Relaxed structures from a DFT study of Y on Al's site next to a vacancy of Al in AlN (P63mc)

They can include metastable forms and reference structures, such as a clean host or a free molecule. Learned potentials proposed many of the starting structures, and made any amorphous part.

A periodic cell (Al148N150Y, charge -1, net moment 2 μB), relaxed in HSE06:
299
Lattice="15.5237 0 0 -7.7618 13.4439 0 0 0 14.9044" pbc="T T T"
Al 3.107 1.791 -0.001
Al 6.211 1.784 0.001
Al 12.439 1.758 0.001
Al 7.786 4.44 0.027
Al 4.664 4.485 0.002
Al 0.039 7.169 0.001
Al 3.104 7.17 0.004
Al 6.169 7.201 0.047
Al -4.61 9.857 0.027
Al 1.555 9.861 0.003
Al 4.646 9.865 0.01
Al 7.714 9.878 0.047
Al -6.21 12.539 0.002
Al -3.097 12.55 0.001
Al 0.001 12.546 0
Al 3.103 12.543 0.003
Al 6.208 12.547 0.004
N 10.853 4.185 1.795
N -2.855 7.33 1.795
N 9.282 1.732 1.894
N 12.44 1.74 1.896
N 0.002 1.792 1.899
N 3.103 1.793 1.898
N 6.203 1.79 1.902
N -1.56 4.485 1.885
N 1.553 4.479 1.899
N 4.648 4.478 1.904
N 7.762 4.482 1.916
N 0.056 7.177 1.896
N 3.083 7.174 1.901
N 6.084 7.186 1.919
N 8.922 7.396 1.905
N -4.658 9.857 1.916
N -1.516 9.916 1.894
N 1.555 9.866 1.899
N 4.638 9.869 1.905
N 7.684 9.958 1.919
N -0.001 12.548 1.898
N 3.099 12.541 1.899
N -6.212 12.556 1.904
N -3.106 12.554 1.902
N 6.195 12.564 1.901
Y 10.739 6.347 2.057
Al 1.554 0.902 2.486
Al 4.651 0.899 2.488
Al 7.745 0.879 2.492
Al 10.864 0.889 2.479
Al 13.978 0.891 2.494
Al 9.295 3.512 2.484
Al 12.425 3.531 2.468
Al -0.007 3.588 2.477
Al 3.099 3.58 2.486
Al 6.203 3.583 2.49
Al -1.503 6.294 2.468
Al 1.559 6.269 2.494
Al 4.601 6.267 2.505
Al 7.634 6.307 2.489
Al -3.051 9.015 2.484
Al 0.005 8.967 2.479
Al 3.097 8.964 2.488
Al 6.19 8.973 2.501
Al 9.222 9.056 2.489
Al -4.659 11.657 2.49
Al -1.546 11.674 2.492
Al 1.549 11.653 2.485
Al 4.652 11.657 2.488
Al 7.739 11.703 2.505
N 1.55 0.902 4.385
N 4.652 0.899 4.386
N 7.753 0.893 4.39
N 10.862 0.897 4.382
N 13.97 0.901 4.392
N -0.005 3.587 4.378
N 3.098 3.583 4.385
N 6.198 3.581 4.388
N 9.302 3.575 4.382
N 12.416 3.582 4.372
N -1.552 6.277 4.372
N 1.547 6.272 4.392
N 4.632 6.27 4.401
N 7.717 6.266 4.4
N 10.848 6.284 4.421
N -3.103 8.977 4.382
N -0.003 8.966 4.382
N 3.097 8.963 4.388
N 6.198 8.968 4.4
N 9.298 9.004 4.4
N -4.66 11.662 4.388
N -1.555 11.659 4.39
N 1.547 11.654 4.385
N 4.652 11.656 4.388
N 7.752 11.674 4.401
Al 10.858 4.5 4.947
Al -3.126 7.167 4.947
Al 9.295 7.18 4.933
Al -0.003 1.798 4.969
Al 3.101 1.794 4.972
Al 6.204 1.792 4.973
Al 9.31 1.791 4.972
Al 12.413 1.798 4.967
Al -1.563 4.487 4.956
Al 1.546 4.48 4.969
Al 4.649 4.479 4.975
Al 7.755 4.482 4.968
Al -0.009 7.171 4.967
Al 3.091 7.173 4.981
Al 6.188 7.172 4.982
Al -4.661 9.863 4.968
Al -1.554 9.862 4.972
Al 1.547 9.861 4.968
Al 4.647 9.864 4.973
Al 7.749 9.875 4.982
Al -0.003 12.549 4.975
Al -6.212 12.555 4.975
Al -3.108 12.552 4.973
Al 3.1 12.551 4.968
Al 6.2 12.557 4.981
N -0.001 1.794 6.866
N 3.103 1.793 6.87
N 6.205 1.792 6.869
N 9.31 1.79 6.869
N 12.416 1.793 6.866
N -1.556 4.483 6.861
N 1.55 4.48 6.866
N 4.652 4.48 6.872
N 7.758 4.48 6.871
N 10.863 4.474 6.859
N -3.101 7.176 6.859
N -0.003 7.171 6.866
N 3.098 7.173 6.875
N 6.197 7.173 6.879
N 9.297 7.179 6.856
N -4.658 9.862 6.871
N -1.553 9.863 6.869
N 1.55 9.861 6.866
N 4.649 9.863 6.87
N 7.752 9.867 6.879
N -0.002 12.548 6.871
N 3.101 12.548 6.866
N -6.211 12.552 6.872
N -3.107 12.551 6.869
N 6.203 12.551 6.875
Al 10.864 0.897 7.449
Al -0.005 3.587 7.448
Al 9.316 3.587 7.45
Al 12.411 3.59 7.448
Al -1.561 6.277 7.448
Al 7.761 6.279 7.448
Al 10.858 6.278 7.419
Al -3.106 8.959 7.45
Al -0.002 8.963 7.449
Al 9.309 8.96 7.448
Al 1.55 0.898 7.456
Al 4.654 0.897 7.456
Al 7.759 0.897 7.453
Al 13.969 0.9 7.451
Al 3.101 3.585 7.456
Al 6.208 3.586 7.453
Al 1.547 6.273 7.451
Al 4.65 6.273 7.457
Al 3.1 8.965 7.456
Al 6.202 8.966 7.454
Al -4.659 11.652 7.453
Al -1.555 11.653 7.453
Al 1.55 11.652 7.453
Al 4.652 11.653 7.456
Al 7.759 11.657 7.457
N 7.76 0.896 9.348
N 10.866 0.892 9.343
N 13.974 0.895 9.346
N 0.003 3.583 9.343
N 6.207 3.583 9.348
N 9.318 3.584 9.349
N 12.417 3.585 9.347
N -1.553 6.274 9.347
N 1.554 6.271 9.346
N 10.867 6.273 9.331
N -3.103 8.959 9.349
N 0.003 8.964 9.343
N 6.205 8.965 9.348
N -4.657 11.653 9.348
N -1.554 11.653 9.348
N 1.552 11.651 9.349
N 1.553 0.895 9.353
N 4.656 0.896 9.353
N 3.105 3.583 9.353
N 4.656 6.271 9.351
N 7.766 6.276 9.353
N 3.104 8.963 9.352
N 9.314 8.956 9.353
N 4.655 11.651 9.352
N 7.763 11.653 9.351
Al 0 1.792 9.935
Al 3.105 1.792 9.94
Al 6.21 1.793 9.937
Al 9.316 1.791 9.929
Al 12.418 1.79 9.927
Al -1.551 4.48 9.925
Al 1.552 4.48 9.935
Al 4.659 4.481 9.94
Al 7.763 4.48 9.926
Al 10.868 4.492 9.946
Al -3.114 7.163 9.946
Al 0.001 7.171 9.927
Al 3.105 7.169 9.935
Al 6.21 7.172 9.93
Al 9.33 7.16 9.949
Al -4.656 9.858 9.926
Al -1.551 9.857 9.929
Al 1.552 9.859 9.937
Al 4.657 9.858 9.94
Al 7.76 9.856 9.93
Al -6.209 12.546 9.94
Al -3.106 12.546 9.937
Al 0 12.547 9.934
Al 3.104 12.547 9.937
Al 6.21 12.547 9.935
N 0.005 1.788 11.831
N 3.107 1.791 11.837
N 6.211 1.792 11.833
N 9.316 1.78 11.821
N 12.423 1.776 11.816
N -1.539 4.473 11.814
N 1.559 4.478 11.831
N 4.662 4.481 11.837
N 7.762 4.478 11.816
N 10.871 4.48 11.845
N -3.102 7.166 11.845
N 0.016 7.174 11.816
N 3.111 7.171 11.829
N 6.212 7.175 11.822
N -4.655 9.86 11.816
N -1.542 9.862 11.821
N 1.556 9.859 11.833
N 4.658 9.857 11.837
N 7.759 9.853 11.822
N -6.207 12.543 11.837
N -3.104 12.546 11.833
N 0.002 12.546 11.829
N 3.106 12.543 11.833
N 6.212 12.54 11.829
N 9.338 7.155 11.864
Al 1.555 0.891 12.423
Al 4.66 0.894 12.421
Al 7.764 0.893 12.416
Al 10.87 0.893 12.416
Al 13.975 0.889 12.415
Al 0.006 3.581 12.419
Al 3.11 3.585 12.423
Al 6.217 3.587 12.425
Al 9.312 3.577 12.399
Al 12.434 3.571 12.399
Al -1.533 6.266 12.399
Al 1.56 6.273 12.415
Al 4.665 6.276 12.422
Al 7.775 6.277 12.396
Al 9.318 8.949 12.396
Al -3.1 8.968 12.399
Al 0.004 8.96 12.416
Al 3.107 8.961 12.421
Al 6.213 8.96 12.424
Al -4.655 11.643 12.424
Al 4.659 11.65 12.421
Al 7.763 11.642 12.422
Al -1.55 11.65 12.416
Al 1.553 11.65 12.419
Al 10.883 6.264 12.561
N 1.559 0.89 14.32
N 4.658 0.895 14.318
N 7.758 0.887 14.311
N 10.871 0.885 14.315
N 13.988 0.877 14.308
N 9.301 3.547 14.282
N 12.482 3.508 14.276
N 0.018 3.574 14.315
N 3.113 3.582 14.32
N 6.21 3.573 14.324
N 7.547 6.161 14.261
N -1.455 6.256 14.276
N 1.577 6.268 14.308
N 4.645 6.275 14.315
N -3.079 8.992 14.282
N 0.011 8.964 14.315
N 3.103 8.963 14.319
N 6.196 8.97 14.325
N 9.304 9.204 14.261
N -4.647 11.656 14.324
N -1.547 11.659 14.311
N 1.553 11.651 14.317
N 4.656 11.651 14.319
N 7.754 11.66 14.315
N 11.067 6.157 14.412
Al 10.911 4.372 14.829
Al -2.988 7.185 14.829
Al 0.004 1.786 14.902
Al 9.313 1.772 14.903
Al -1.545 4.477 14.882
Al 1.56 4.48 14.902
Al -1.536 9.869 14.903

A periodic cell (Al148N150Y, charge -2, net moment 1 μB), relaxed in HSE06:
299
Lattice="15.5237 0 0 -7.7618 13.4439 0 0 0 14.9044" pbc="T T T"
Al -0.005 1.785 0.009
Al 3.105 1.793 0.007
Al 6.218 1.788 0.012
Al 9.326 1.81 0.013
Al -1.542 4.488 0.003
Al 1.554 4.48 0.005
Al 4.657 4.481 0.007
Al 7.764 4.479 0.007
Al 10.869 4.482 0.003
Al 6.228 7.147 0.012
Al -3.102 7.169 0.003
Al 0 7.158 0.003
Al 3.109 7.179 0.009
Al 9.317 7.166 0.001
Al -4.652 9.858 0.001
Al -1.551 9.857 0.004
Al -6.18 12.543 0.012
Al -3.102 12.547 0.007
Al -0.009 12.529 0.013
Y 3.327 12.419 0.404
N 4.634 9.706 1.809
N 6.33 12.644 1.809
N 0.003 1.829 1.902
N 3.101 1.797 1.903
N 6.205 1.795 1.911
N 9.285 1.843 1.911
N 12.401 1.811 1.903
N -1.553 4.493 1.901
N 1.548 4.484 1.901
N 4.652 4.483 1.903
N 7.752 4.493 1.904
N 10.864 4.492 1.906
N 3.075 7.149 1.902
N -3.107 7.172 1.902
N -0.01 7.165 1.901
N 6.224 7.151 1.904
N 9.316 7.172 1.9
N -4.657 9.857 1.9
N -1.563 9.856 1.906
N 1.527 9.865 1.903
N 7.763 9.858 1.883
N -6.186 12.545 1.904
N -0.059 12.548 1.911
N -3.12 12.551 1.904
Al 6.165 8.996 2.449
Al 7.711 11.673 2.449
Al 1.534 0.893 2.474
Al 4.651 0.898 2.488
Al 7.767 0.893 2.498
Al 13.959 0.871 2.46
Al -0.002 3.594 2.488
Al 3.099 3.589 2.484
Al 6.205 3.59 2.488
Al 9.298 3.614 2.497
Al 12.421 3.595 2.491
Al -1.558 6.277 2.49
Al 1.544 6.272 2.488
Al 4.65 6.292 2.474
Al 7.759 6.282 2.489
Al 10.864 6.281 2.488
Al -3.112 8.962 2.488
Al -0.007 8.956 2.491
Al 3.121 8.986 2.46
Al 9.299 8.972 2.476
Al -4.665 11.65 2.489
Al -1.585 11.651 2.497
N 2.917 12.656 2.528
Al 10.829 1.015 2.619
Al 1.431 11.625 2.619
N 1.548 0.902 4.38
N 4.649 0.899 4.389
N 7.754 0.901 4.404
N 13.965 0.924 4.381
N -0.003 3.599 4.389
N 3.1 3.588 4.385
N 6.203 3.591 4.389
N 9.295 3.618 4.397
N 12.424 3.616 4.391
N -1.561 6.279 4.388
N 1.539 6.27 4.389
N 4.65 6.275 4.38
N 7.759 6.282 4.388
N 10.862 6.282 4.388
N -0.024 8.943 4.391
N -3.114 8.963 4.388
N 3.077 8.954 4.381
N 6.205 8.96 4.369
N 9.308 8.966 4.379
N -4.665 11.65 4.388
N -1.591 11.651 4.397
N 7.762 11.657 4.369
N 10.854 1.045 4.49
N 1.417 11.588 4.49
N 4.651 11.655 4.632
Al 3.037 12.587 4.584
Al 4.64 9.822 4.943
Al 7.746 9.868 4.945
Al 6.233 12.581 4.943
Al -0.005 1.801 4.957
Al 3.096 1.795 4.965
Al 6.201 1.798 4.974
Al 9.283 1.836 5.019
Al 12.434 1.829 5.006
Al -1.553 4.493 4.975
Al 1.549 4.483 4.972
Al 4.651 4.487 4.965
Al 7.749 4.498 4.978
Al 10.861 4.489 4.975
Al -3.111 7.174 4.973
Al -0.01 7.165 4.975
Al 3.095 7.17 4.957
Al 6.203 7.179 4.952
Al 9.308 7.178 4.966
Al 1.529 9.827 5.006
Al -4.667 9.86 4.966
Al -1.562 9.86 4.975
Al -6.22 12.549 4.952
Al -3.126 12.551 4.978
Al -0.053 12.554 5.019
N 7.762 9.859 6.85
N 3.092 12.555 6.799
N 0.005 1.801 6.86
N 3.103 1.796 6.866
N 6.2 1.798 6.874
N 9.289 1.811 6.904
N 12.433 1.812 6.893
N -1.553 4.488 6.874
N 1.552 4.482 6.87
N 4.654 4.481 6.866
N 7.755 4.487 6.876
N 10.863 4.486 6.875
N -3.108 7.172 6.872
N -0.006 7.167 6.874
N 3.1 7.162 6.86
N 6.207 7.167 6.856
N 9.313 7.172 6.866
N 1.542 9.837 6.893
N 4.652 9.843 6.857
N -4.659 9.859 6.866
N -1.559 9.86 6.875
N -6.208 12.551 6.856
N -3.113 12.551 6.876
N -0.029 12.561 6.904
N 6.221 12.56 6.857
Al 1.55 0.898 7.443
Al 10.864 0.875 7.404
Al 13.975 0.902 7.447
Al 4.655 6.275 7.443
Al 7.758 6.279 7.449
Al 3.102 8.957 7.447
Al 6.208 8.965 7.432
Al 9.309 8.966 7.443
Al -4.663 11.653 7.449
Al 1.569 11.665 7.404
Al 4.629 11.668 7.383
Al 7.759 11.652 7.432
Al 4.652 0.899 7.458
Al 7.751 0.903 7.477
Al -0.001 3.586 7.452
Al 3.103 3.586 7.453
Al 6.205 3.588 7.458
Al 9.31 3.594 7.471
Al 12.418 3.593 7.466
Al -1.555 6.276 7.46
Al 1.551 6.274 7.452
Al 10.863 6.277 7.456
Al -3.109 8.964 7.456
Al -0.007 8.96 7.466
Al -1.562 11.651 7.471
N 1.557 0.898 9.341
N 10.868 0.891 9.331
N 13.98 0.902 9.339
N 0.002 3.587 9.349
N 1.552 6.271 9.349
N 4.658 6.269 9.341
N 7.765 6.271 9.346
N 3.104 8.953 9.339
N 6.22 8.954 9.326
N 9.32 8.959 9.34
N 4.661 11.649 9.312
N 7.774 11.647 9.326
N -4.652 11.65 9.346
N 1.558 11.653 9.331
N 4.658 0.897 9.356
N 7.758 0.898 9.368
N 3.106 3.584 9.351
N 6.209 3.584 9.356
N 9.316 3.589 9.364
N 12.419 3.592 9.358
N -1.553 6.274 9.356
N 10.868 6.275 9.353
N -3.105 8.961 9.353
N -0.006 8.959 9.358
N -1.554 11.648 9.364
Al 0.003 1.791 9.933
Al 3.105 1.791 9.94
Al 9.326 1.784 9.937
Al 12.416 1.786 9.923
Al -1.55 4.48 9.941
Al 1.554 4.481 9.938
Al 4.658 4.482 9.94
Al 7.763 4.48 9.942
Al 10.868 4.482 9.946
Al -3.105 7.17 9.941
Al 0.002 7.169 9.941
Al 3.108 7.168 9.933
Al 6.211 7.167 9.925
Al 9.314 7.17 9.935
Al -4.657 9.859 9.935
Al -1.552 9.857 9.946
Al 1.557 9.865 9.922
Al 4.662 9.856 9.898
Al 7.765 9.857 9.917
Al -6.206 12.548 9.925
Al -3.103 12.548 9.942
Al 0.013 12.542 9.937
Al 3.114 12.543 9.927
Al 6.215 12.545 9.898
Al 6.212 1.791 9.95
N 0.012 1.795 11.825
N 3.111 1.792 11.837
N 6.215 1.789 11.846
N 9.324 1.784 11.835
N 12.425 1.792 11.818
N -1.546 4.481 11.834
N 1.557 4.479 11.834
N 4.661 4.477 11.837
N 7.765 4.474 11.836
N 10.871 4.481 11.84
N -3.102 7.169 11.837
N 0.004 7.165 11.834
N 3.109 7.159 11.825
N 6.216 7.151 11.815
N 9.319 7.166 11.831
N 4.671 9.826 11.78
N -4.651 9.857 11.831
N -1.55 9.856 11.84
N 1.556 9.854 11.818
N 7.775 9.852 11.807
N -3.096 12.548 11.836
N 0.012 12.543 11.835
N 3.132 12.532 11.843
N -6.19 12.551 11.815
N 6.245 12.553 11.78
Al 1.555 0.892 12.423
Al 4.662 0.894 12.429
Al 7.776 0.888 12.43
Al 10.883 0.885 12.449
Al 13.976 0.889 12.402
Al 0.004 3.58 12.423
Al 3.108 3.584 12.425
Al 6.214 3.582 12.429
Al 9.32 3.575 12.426
Al 12.425 3.578 12.42
Al -1.548 6.271 12.423
Al 1.559 6.273 12.423
Al 4.663 6.274 12.422
Al 7.766 6.267 12.421
Al 10.869 6.271 12.426
Al 6.224 8.949 12.399
Al -3.101 8.962 12.426
Al 0.009 8.961 12.42
Al 3.114 8.963 12.402
Al 9.318 8.96 12.418
Al 1.57 11.643 12.449
Al 4.716 11.617 12.386
Al 7.78 11.646 12.399
Al -4.65 11.652 12.421
Al -1.541 11.651 12.426
N 4.94 11.488 14.201
N 1.559 0.896 14.32
N 4.661 0.898 14.326
N 7.769 0.892 14.331
N 13.976 0.902 14.286
N 10.885 0.997 14.32
N 0.005 3.586 14.318
N 3.107 3.584 14.321
N 6.21 3.582 14.326
N 9.311 3.6 14.32
N 12.435 3.615 14.316
N -1.551 6.273 14.318
N 1.555 6.269 14.318
N 4.661 6.268 14.32
N 7.777 6.256 14.314
N 10.872 6.274 14.321
N -0.018 8.934 14.316
N 6.281 8.888 14.274
N 9.338 8.949 14.311
N -3.102 8.958 14.321
N 3.102 8.955 14.286
N -4.634 11.648 14.314
N -1.567 11.647 14.32
N 1.474 11.585 14.32
N 7.862 11.627 14.274
Al 12.439 1.828 14.902
Al 1.532 9.824 14.902
Al 4.742 9.77 14.902
Al 7.778 9.85 14.89
Al 6.329 12.519 14.902

A periodic cell (Al148N150Y, charge -3), relaxed in HSE06:
299
Lattice="15.5237 0 0 -7.7618 13.4439 0 0 0 14.9044" pbc="T T T"
Al -0.008 1.794 0.005
Al 12.404 1.784 0.008
Al -1.555 4.474 0.005
Al 1.547 4.478 0.003
Al 4.646 4.485 0.004
Al 10.865 4.476 0.004
Al -3.123 7.135 0.002
Al 3.102 7.159 0.004
Al 6.204 7.167 0.001
Al -6.249 12.549 0.002
Al 6.204 12.549 0.004
N -1.533 9.561 1.786
N -3.353 12.713 1.786
N -0.007 1.798 1.903
N 6.201 1.801 1.912
N 12.426 1.796 1.909
N 3.064 1.851 1.897
N 9.372 1.877 1.897
N -1.551 4.472 1.903
N 1.548 4.479 1.902
N 4.648 4.492 1.906
N 7.761 4.491 1.905
N 10.882 4.497 1.903
N -3.126 7.12 1.898
N 0.03 7.105 1.897
N 3.11 7.157 1.906
N 6.21 7.17 1.902
N 9.313 7.172 1.901
N 1.555 9.847 1.912
N -4.648 9.865 1.883
N 4.665 9.854 1.905
N 7.763 9.857 1.901
Y -1.389 11.746 1.937
N -6.263 12.554 1.898
N 3.206 12.555 1.897
N 6.231 12.553 1.903
Al 1.547 0.901 2.478
Al 10.854 0.889 2.484
Al 13.968 0.897 2.486
Al 4.612 0.953 2.479
Al 7.834 1.041 2.544
Al -0.001 3.585 2.487
Al 3.096 3.607 2.494
Al 6.203 3.591 2.484
Al 9.335 3.621 2.489
Al 12.418 3.582 2.486
Al -1.55 6.267 2.478
Al 1.567 6.255 2.494
Al 4.661 6.276 2.49
Al 7.761 6.277 2.484
Al 10.861 6.268 2.494
Al -3.101 8.918 2.468
Al 0.026 8.895 2.479
Al 3.107 8.954 2.484
Al 6.212 8.96 2.484
Al 9.324 8.969 2.476
Al 1.714 11.642 2.544
Al 7.754 11.649 2.493
Al -4.694 11.676 2.468
Al 4.699 11.651 2.489
N 0.333 12.74 2.52
N 1.551 0.901 4.383
N 4.65 0.919 4.382
N 10.873 0.9 4.396
N 13.978 0.898 4.389
N 0.002 3.586 4.388
N 3.102 3.595 4.395
N 6.199 3.619 4.387
N 9.333 3.625 4.392
N 12.424 3.59 4.389
N -1.549 6.271 4.383
N 1.56 6.266 4.395
N 4.664 6.278 4.389
N 7.766 6.284 4.385
N 10.871 6.283 4.393
N 0.016 8.945 4.382
N 3.129 8.936 4.387
N -3.103 8.954 4.37
N 6.22 8.961 4.385
N 9.322 8.967 4.379
N -1.574 11.639 4.386
N 4.701 11.648 4.392
N -4.664 11.657 4.37
N 7.772 11.65 4.393
N 7.765 1.053 4.46
N 1.69 11.576 4.46
Al 0.049 12.576 4.613
Al -1.541 9.889 4.933
Al -3.073 12.542 4.933
Al 0.002 1.793 4.969
Al 3.105 1.795 4.971
Al 6.196 1.825 4.991
Al 9.334 1.83 4.999
Al 12.421 1.793 4.968
Al -1.55 4.483 4.969
Al 1.552 4.481 4.979
Al 4.656 4.492 4.976
Al 7.765 4.487 4.969
Al 10.877 4.496 4.978
Al -3.097 7.179 4.967
Al 0.003 7.17 4.972
Al 3.113 7.164 4.976
Al 6.214 7.173 4.972
Al 9.319 7.177 4.968
Al 1.574 9.831 4.991
Al -4.64 9.869 4.953
Al 4.663 9.859 4.969
Al 7.77 9.859 4.968
Al -6.198 12.55 4.967
Al 3.147 12.546 4.999
Al 6.228 12.549 4.978
N -1.546 9.848 6.85
N -3.111 12.558 6.85
N 0.022 12.56 6.776
N 0.001 1.795 6.867
N 3.099 1.798 6.869
N 6.192 1.81 6.885
N 9.34 1.814 6.888
N 12.431 1.799 6.867
N -1.55 4.481 6.867
N 1.551 4.481 6.875
N 4.656 4.489 6.873
N 7.764 4.488 6.869
N 10.874 4.49 6.875
N -3.102 7.172 6.867
N 0.002 7.162 6.869
N 3.11 7.165 6.873
N 6.212 7.172 6.871
N 9.315 7.174 6.867
N 1.559 9.836 6.885
N -4.652 9.862 6.859
N 4.664 9.857 6.869
N 7.765 9.858 6.867
N -6.206 12.549 6.867
N 6.221 12.55 6.875
N 3.136 12.559 6.888
Al 7.768 0.873 7.397
Al -3.089 8.974 7.444
Al 9.322 8.967 7.448
Al -4.639 11.659 7.444
Al -1.514 11.673 7.372
Al 1.535 11.669 7.397
Al 1.554 0.897 7.45
Al 4.657 0.891 7.451
Al 10.875 0.901 7.462
Al 13.973 0.898 7.456
Al 0 3.585 7.456
Al 3.108 3.586 7.456
Al 6.211 3.588 7.461
Al 9.317 3.592 7.463
Al 12.421 3.586 7.456
Al -1.551 6.275 7.45
Al 1.555 6.276 7.456
Al 4.66 6.275 7.462
Al 7.764 6.275 7.457
Al 10.87 6.28 7.453
Al -0.004 8.965 7.451
Al 3.108 8.962 7.461
Al 6.212 8.964 7.457
Al 4.664 11.651 7.463
Al 7.769 11.652 7.453
N 1.547 0.899 9.344
N 4.65 0.892 9.347
N 7.763 0.89 9.318
N 10.873 0.9 9.348
N 3.104 3.587 9.35
N -1.553 6.268 9.344
N 1.554 6.273 9.35
N 10.864 6.274 9.348
N -3.103 8.963 9.346
N -0.007 8.959 9.347
N 9.311 8.961 9.344
N 7.761 11.649 9.348
N -4.655 11.653 9.346
N -1.549 11.653 9.306
N 1.547 11.655 9.318
N 13.971 0.897 9.352
N -0.002 3.584 9.352
N 6.21 3.593 9.35
N 9.312 3.591 9.354
N 12.419 3.584 9.352
N 4.658 6.274 9.357
N 7.761 6.274 9.354
N 3.111 8.959 9.35
N 6.209 8.961 9.354
N 4.661 11.646 9.354
Al -0.003 1.791 9.941
Al 3.106 1.79 9.932
Al 6.22 1.783 9.923
Al 9.304 1.781 9.931
Al 12.413 1.789 9.946
Al -1.555 4.48 9.941
Al 1.552 4.481 9.938
Al 4.66 4.478 9.945
Al 7.761 4.477 9.949
Al 10.863 4.477 9.942
Al -3.103 7.17 9.927
Al -0.002 7.172 9.932
Al 3.104 7.174 9.945
Al 6.209 7.17 9.945
Al 9.313 7.17 9.938
Al -4.656 9.859 9.924
Al -1.549 9.882 9.94
Al 1.55 9.873 9.923
Al 4.653 9.86 9.949
Al 7.761 9.858 9.939
Al -6.209 12.549 9.927
Al -3.083 12.539 9.94
Al -0.006 12.544 9.948
Al 3.09 12.545 9.931
Al 6.204 12.546 9.942
N -0.006 1.792 11.835
N 3.089 1.797 11.821
N 6.202 1.794 11.801
N 9.317 1.787 11.812
N 12.418 1.792 11.837
N -1.556 4.476 11.835
N 1.547 4.478 11.831
N 4.654 4.481 11.836
N 7.758 4.478 11.841
N 10.864 4.475 11.832
N -3.11 7.153 11.815
N -0.004 7.154 11.821
N 3.103 7.168 11.836
N 6.207 7.169 11.84
N 9.309 7.166 11.833
N -4.672 9.85 11.812
N -1.558 9.86 11.841
N 1.55 9.852 11.802
N 4.652 9.857 11.841
N 7.755 9.856 11.834
N -3.107 12.543 11.841
N -0.02 12.536 11.845
N 6.203 12.548 11.832
N -6.227 12.552 11.815
N 3.101 12.553 11.812
Al 1.549 0.894 12.419
Al 4.662 0.906 12.396
Al 10.849 0.886 12.427
Al 13.962 0.893 12.427
Al -0.003 3.583 12.422
Al 3.103 3.584 12.419
Al 6.209 3.563 12.437
Al 9.307 3.561 12.434
Al 12.412 3.579 12.427
Al -1.556 6.272 12.419
Al 1.55 6.273 12.42
Al 4.652 6.271 12.428
Al 7.758 6.265 12.431
Al 10.862 6.264 12.419
Al -3.116 8.953 12.395
Al 0.011 8.962 12.396
Al 3.086 8.974 12.437
Al 6.199 8.964 12.431
Al 9.308 8.959 12.423
Al -4.671 11.647 12.395
Al 4.633 11.657 12.434
Al 7.751 11.653 12.42
Al 7.757 0.881 12.492
Al 1.537 11.655 12.492
Al -1.543 11.657 12.561
N 1.539 0.901 14.318
N 4.627 0.936 14.275
N 10.873 0.9 14.32
N 13.971 0.9 14.324
N 7.752 1.086 14.282
N -0.003 3.583 14.319
N 3.091 3.595 14.313
N 6.178 3.616 14.329
N 9.334 3.614 14.32
N 12.422 3.583 14.324
N -1.555 6.26 14.318
N 1.554 6.257 14.313
N 4.654 6.272 14.322
N 7.756 6.272 14.325
N 10.854 6.258 14.311
N -3.171 8.88 14.27
N 0.02 8.917 14.275
N 3.116 8.92 14.329
N 6.204 8.959 14.325
N 9.298 8.953 14.318
N 1.711 11.548 14.283
N -4.762 11.635 14.27
N 7.741 11.648 14.312
N 4.692 11.654 14.32
N -1.78 11.52 14.412
Al -1.59 9.733 14.814
Al -3.232 12.578 14.814
Al 3.097 1.805 14.903
Al 6.228 1.779 14.894
Al 9.283 1.778 14.899
Al 7.759 4.461 14.899
Al 0.007 7.157 14.903
Al 9.31 7.162 14.903
Al -4.659 9.858 14.88
Al 1.55 9.882 14.894
Al 4.638 9.867 14.899
Al 7.753 9.86 14.903
Al 3.077 12.528 14.899
